Relaxed structures: In0.25Al0.375Ga0.375As/In0.3125Ga0.6875As on Al0.0625Ga0.9375As(110)

Each layer is strained to the substrate's lattice, and an alloy is one quasirandom cell.

Bulk In0.25Al0.375Ga0.375As, strained in its (110) plane (6 Al, 16 As, 6 Ga and 4 In atoms), relaxed in r2SCAN+rVV10:
32
Lattice="7.9931 0 0 0 11.304 0 0 0 8.2515" pbc="T T T"
As 2.088 4.226 0.932
In 7.982 0.002 1.01
As 5.904 4.137 1.034
Ga 4.019 5.679 1.019
In 7.969 5.693 1.018
As 2.104 9.818 1.03
As 5.892 9.8 1.024
Al 4.011 11.29 1.017
As 4.086 1.26 3.093
In 2.046 2.83 3.109
Ga 5.94 2.808 3.108
As 3.999 7.031 3.105
As 0 7.219 3.095
Ga 2.049 8.514 3.108
Ga 5.946 8.513 3.112
As 7.901 1.399 3.192
As 5.888 4.16 5.155
Ga 4.018 5.689 5.17
In 7.966 5.695 5.172
As 2.011 9.902 5.155
As 5.98 9.881 5.172
Al 4.009 11.29 5.171
Al 7.978 11.293 5.173
As 2.098 4.251 5.26
As 0.002 1.488 7.115
As 3.998 1.344 7.221
Al 2.05 2.811 7.206
Al 5.947 2.81 7.206
As 4.01 7.051 7.21
As 7.989 7.249 7.221
Al 2.051 8.521 7.203
Ga 5.945 8.514 7.207

Bulk In0.3125Ga0.6875As, strained in its (110) plane (16 As, 11 Ga and 5 In atoms), relaxed in r2SCAN+rVV10:
32
Lattice="7.9931 0 0 0 11.304 0 0 0 8.3132" pbc="T T T"
As 1.998 9.785 0.934
In 4.034 0.028 1.044
In 7.952 0.02 1.047
As 5.974 4.224 1.027
Ga 4.025 5.669 1.04
Ga 7.954 5.663 1.04
As 5.991 9.67 1.049
As 2.008 4.331 1.137
As 0.004 1.571 3.119
Ga 2.021 2.922 3.138
Ga 5.976 2.913 3.135
As 4.093 6.945 3.118
As 7.894 6.967 3.127
In 2.011 8.441 3.137
Ga 5.979 8.412 3.133
As 3.997 1.477 3.217
As 1.999 4.357 5.102
Ga 4.041 0.005 5.196
In 7.961 0.023 5.192
As 5.992 4.249 5.208
Ga 4.03 5.67 5.193
Ga 7.957 5.671 5.192
As 5.912 9.759 5.181
As 2.091 9.877 5.297
As 4.102 1.415 7.175
As 7.894 1.511 7.278
In 2.026 2.934 7.261
Ga 5.972 2.918 7.257
As 0 7.016 7.258
As 3.995 6.994 7.271
Ga 2.013 8.413 7.253
Ga 5.98 8.406 7.256

A superlattice of the two layers (12 Al, 64 As, 34 Ga and 18 In atoms), relaxed in r2SCAN:
128
Lattice="7.9931 0 0 0 11.304 0 0 0 33.1294" pbc="T T T"
As 2.094 4.333 1.047
In 7.949 5.746 0.957
As 5.899 9.715 0.99
As 2.099 9.787 1.026
Al 4.036 11.234 0.997
As 5.896 4.175 1.062
Ga 4.036 5.727 1.067
In 7.963 11.25 1.077
As 4.085 1.233 3.067
In 2.046 2.813 3.132
Ga 5.934 2.798 3.108
As 4.007 7.058 3.149
As 7.991 7.227 3.079
Ga 2.048 8.52 3.125
Ga 5.952 8.519 3.136
As 7.895 1.389 3.222
As 5.882 4.151 5.156
Ga 4.015 5.684 5.187
In 7.965 5.681 5.153
As 2.006 9.908 5.17
As 5.982 9.893 5.191
Al 4.006 11.294 5.172
Al 7.977 11.3 5.207
As 2.1 4.24 5.283
As 0.001 1.498 7.137
As 3.995 1.348 7.222
Al 2.049 2.816 7.236
Al 5.943 2.812 7.212
As 4.006 7.049 7.222
As 7.985 7.228 7.221
Al 2.043 8.512 7.206
Ga 5.946 8.508 7.217
As 2.086 4.222 9.218
In 7.979 0 9.268
As 5.899 4.136 9.288
Ga 4.015 5.679 9.281
In 7.965 5.694 9.298
As 2.101 9.817 9.275
As 5.891 9.796 9.287
Al 4.009 11.285 9.262
As 4.084 1.237 11.348
As 7.895 1.392 11.448
In 2.047 2.819 11.396
Ga 5.933 2.799 11.356
As 3.994 7.042 11.358
As 7.992 7.231 11.379
Ga 2.047 8.523 11.355
Ga 5.943 8.518 11.387
As 5.891 4.194 13.37
Ga 4.017 5.711 13.423
As 1.999 9.879 13.414
Al 4.009 11.269 13.432
Al 7.973 11.277 13.417
As 2.094 4.28 13.524
In 7.964 5.717 13.47
As 5.988 9.848 13.48
As 7.99 1.51 15.314
As 4 1.47 15.365
Al 5.977 2.865 15.415
Al 2.011 8.466 15.439
Al 2.016 2.864 15.482
As 4.004 7.05 15.476
Ga 5.985 8.461 15.525
As 0 7.108 15.651
As 2.005 9.824 17.434
In 7.971 0.082 17.481
As 2.006 4.224 17.529
As 5.988 4.187 17.503
Ga 4.013 5.62 17.493
In 4.015 0.087 17.565
Ga 7.975 5.617 17.594
As 5.987 9.758 17.588
As 0.008 1.578 19.596
Ga 2.021 2.934 19.615
Ga 5.981 2.92 19.636
As 4.087 6.919 19.571
As 7.901 6.955 19.643
In 2.014 8.438 19.616
Ga 5.976 8.403 19.611
As 3.997 1.5 19.744
As 1.998 4.364 21.582
In 7.958 0.012 21.66
As 5.995 4.256 21.708
Ga 4.03 5.676 21.674
Ga 7.96 5.678 21.706
As 5.91 9.743 21.667
Ga 4.043 11.301 21.697
As 2.093 9.869 21.785
As 4.109 1.405 23.68
In 2.03 2.92 23.732
Ga 5.98 8.406 23.749
As 7.894 1.497 23.758
Ga 5.977 2.913 23.752
As 0.003 7.026 23.757
As 3.996 6.996 23.759
Ga 2.017 8.42 23.754
As 5.976 4.222 25.836
Ga 4.026 5.668 25.843
Ga 7.957 5.659 25.827
As 2 9.785 25.759
In 4.034 0.033 25.875
In 7.953 0.022 25.859
As 2.009 4.326 25.919
As 5.989 9.673 25.851
As 0.01 1.574 27.935
Ga 2.02 2.936 27.929
As 4.091 6.936 27.932
As 7.892 6.954 27.905
Ga 5.978 8.407 27.925
As 3.997 1.501 28.038
Ga 5.984 2.92 27.955
In 2.007 8.438 27.967
As 2 4.341 29.91
As 5.903 9.798 29.942
Ga 4.039 0.03 30.012
In 7.962 0.046 30.029
Ga 4.031 5.655 30.007
Ga 7.954 5.664 29.962
As 5.989 4.222 30.055
As 2.101 9.904 30.116
As 0.001 7.152 31.898
In 2.065 2.877 32.043
Ga 5.949 8.459 32.006
As 4.103 1.295 32.096
Ga 5.938 2.869 32.114
As 4.009 6.999 32.073
Ga 2.055 8.462 32.088
As 7.901 1.501 32.153
